Relaxed structures: BeCu2SnTe4

In BeCu2SnTe4, every Sn atom was replaced by Si or Pb. Each began in the structure of BeCu2SnTe4, and the atoms and the lattice relaxed within its symmetry.

BeCu2SnTe4 (I-4), relaxed in r2SCAN50+SOC (our DFT code):
{"group": "I-4", "cell": {"a": 6.026, "c": 11.841}, "sites": [["Be", "2b", 0, 0, 0.5], ["Cu", "2a", 0, 0, 0], ["Cu", "2d", 0, 0.5, 0.75], ["Sn", "2c", 0, 0.5, 0.25], ["Te", "8g", 0.2287, 0.2481, 0.6149]]}

BeCu2SiTe4 (I-4), relaxed in PBEsol (VASP):
{"group": "I-4", "cell": {"a": 5.846, "c": 11.467}, "sites": [["Be", "2b", 0, 0, 0.5], ["Cu", "2a", 0, 0, 0], ["Cu", "2d", 0, 0.5, 0.75], ["Si", "2c", 0, 0.5, 0.25], ["Te", "8g", 0.2418, 0.2437, 0.6198]]}

BeCu2SiTe4 (I-4), relaxed in r2SCAN50+SOC (our DFT code):
{"group": "I-4", "cell": {"a": 5.915, "c": 11.408}, "sites": [["Be", "2b", 0, 0, 0.5], ["Cu", "2a", 0, 0, 0], ["Cu", "2d", 0, 0.5, 0.75], ["Si", "2c", 0, 0.5, 0.25], ["Te", "8g", 0.2323, 0.7537, 0.3785]]}
